Relaxed structures: Fe5Ge3

In Fe5Ge3, one Fe atom in 20 (site 1 of 3) was replaced by Co or Mo. All runs used one cell of 32 atoms, in which the atoms and the lattice relaxed.

Fe5Ge3 (C2/c), spin-polarized, relaxed in r2SCAN:
{"group": "C2/c", "cell": {"a": 10.784, "b": 6.912, "c": 6.429, "beta": 119.1}, "sites": [["Fe", "4d", 0.25, 0.25, 0.5], ["Fe", "8f", 0.0884, 0.2314, 0.6742], ["Fe", "8f", 0.1762, 0.0931, 0.0857], ["Ge", "4e", 0, 0.1074, 0.25], ["Ge", "8f", 0.1377, 0.44, 0.0478]]}

Fe5Ge3 (C2/c), spin-polarized, relaxed in PBEsol:
{"group": "C2/c", "cell": {"a": 10.514, "b": 6.761, "c": 6.22, "beta": 118.81}, "sites": [["Fe", "4d", 0.25, 0.25, 0.5], ["Fe", "8f", 0.0824, 0.2386, 0.6647], ["Fe", "8f", 0.1759, 0.0893, 0.0883], ["Ge", "4e", 0, 0.1072, 0.25], ["Ge", "8f", 0.1416, 0.4363, 0.0481]]}

Co substituting for Fe (site 1 of 3) in Fe5Ge3 (C2/c), 1 in 20, spin-polarized, relaxed in r2SCAN:
{"group": "P-1", "cell": {"a": 6.908, "b": 6.929, "c": 10.76, "alpha": 71.37, "beta": 89.99, "gamma": 60.61}, "sites": [["Co", "1a", 0, 0, 0], ["Fe", "1f", 0.5, 0, 0.5], ["Fe", "2i", 0.0616, 0.5601, 0.1435], ["Fe", "2i", 0.1018, 0.8262, 0.2488], ["Fe", "2i", 0.1276, 0.1026, 0.3658], ["Fe", "2i", 0.1787, 0.6824, 0.5003], ["Fe", "2i", 0.2479, 0.5055, 0.7493], ["Fe", "2i", 0.3206, 0.3224, 0.9978], ["Fe", "2i", 0.3891, 0.8979, 0.1336], ["Fe", "2i", 0.4157, 0.1584, 0.2481], ["Fe", "2i", 0.444, 0.4143, 0.3628], ["Ge", "2i", 0.0114, 0.2504, 0.1141], ["Ge", "2i", 0.0746, 0.4631, 0.3895], ["Ge", "2i", 0.2029, 0.9494, 0.6266], ["Ge", "2i", 0.2834, 0.0534, 0.8776], ["Ge", "2i", 0.4151, 0.5469, 0.1112], ["Ge", "2i", 0.4901, 0.7381, 0.3829]]}

Co substituting for Fe (site 1 of 3) in Fe5Ge3 (C2/c), 1 in 20, spin-polarized, relaxed in PBEsol:
{"group": "P-1", "cell": {"a": 6.727, "b": 6.753, "c": 10.449, "alpha": 71.89, "beta": 72.13, "gamma": 60.67}, "sites": [["Co", "1b", 0, 0, 0.5], ["Fe", "1e", 0.5, 0.5, 0], ["Fe", "2i", 0.037, 0.3802, 0.3591], ["Fe", "2i", 0.0943, 0.0786, 0.248], ["Fe", "2i", 0.178, 0.1747, 0.9999], ["Fe", "2i", 0.2152, 0.56, 0.8527], ["Fe", "2i", 0.2524, 0.2488, 0.7492], ["Fe", "2i", 0.2882, 0.9366, 0.6509], ["Fe", "2i", 0.3226, 0.3274, 0.4994], ["Fe", "2i", 0.3998, 0.4328, 0.25], ["Fe", "2i", 0.4622, 0.1244, 0.1419], ["Ge", "2i", 0.0609, 0.7121, 0.3829], ["Ge", "2i", 0.1268, 0.4938, 0.1099], ["Ge", "2i", 0.1572, 0.9122, 0.8927], ["Ge", "2i", 0.3413, 0.5892, 0.6085], ["Ge", "2i", 0.3686, 0.0085, 0.393], ["Ge", "2i", 0.436, 0.795, 0.1179]]}

Mo substituting for Fe (site 1 of 3) in Fe5Ge3 (C2/c), 1 in 20, spin-polarized, relaxed in r2SCAN:
{"group": "P-1", "cell": {"a": 6.93, "b": 6.955, "c": 10.829, "alpha": 89.95, "beta": 71.39, "gamma": 60.77}, "sites": [["Fe", "1g", 0, 0.5, 0.5], ["Fe", "2i", 0.0827, 0.776, 0.3612], ["Fe", "2i", 0.0867, 0.2924, 0.8521], ["Fe", "2i", 0.1534, 0.9153, 0.7426], ["Fe", "2i", 0.1647, 0.4118, 0.2486], ["Fe", "2i", 0.2417, 0.5223, 0.6291], ["Fe", "2i", 0.265, 0.0327, 0.1276], ["Fe", "2i", 0.3201, 0.3155, 0.9959], ["Fe", "2i", 0.3214, 0.8167, 0.4973], ["Fe", "2i", 0.4979, 0.747, 0.2518], ["Ge", "2i", 0.1043, 0.1222, 0.3812], ["Ge", "2i", 0.106, 0.627, 0.8785], ["Ge", "2i", 0.3014, 0.6636, 0.1053], ["Ge", "2i", 0.3183, 0.1416, 0.6082], ["Ge", "2i", 0.4167, 0.9231, 0.8657], ["Ge", "2i", 0.4233, 0.4257, 0.3745], ["Mo", "1a", 0, 0, 0]]}

Mo substituting for Fe (site 1 of 3) in Fe5Ge3 (C2/c), 1 in 20, spin-polarized, relaxed in PBEsol:
{"group": "P-1", "cell": {"a": 6.771, "b": 6.795, "c": 10.517, "alpha": 71.18, "beta": 88.98, "gamma": 60.92}, "sites": [["Fe", "1a", 0, 0, 0], ["Fe", "2i", 0.025, 0.2517, 0.1285], ["Fe", "2i", 0.0949, 0.8302, 0.2494], ["Fe", "2i", 0.1772, 0.679, 0.4992], ["Fe", "2i", 0.2181, 0.9127, 0.6486], ["Fe", "2i", 0.2517, 0.4988, 0.7493], ["Fe", "2i", 0.2855, 0.0824, 0.8548], ["Fe", "2i", 0.3227, 0.324, 0.9965], ["Fe", "2i", 0.3952, 0.1815, 0.2429], ["Fe", "2i", 0.4718, 0.753, 0.3661], ["Ge", "2i", 0.0663, 0.5876, 0.1224], ["Ge", "2i", 0.1179, 0.1053, 0.3792], ["Ge", "2i", 0.1496, 0.3096, 0.6098], ["Ge", "2i", 0.3498, 0.6912, 0.8907], ["Ge", "2i", 0.3714, 0.9026, 0.1146], ["Ge", "2i", 0.4291, 0.4251, 0.3709], ["Mo", "1f", 0.5, 0, 0.5]]}
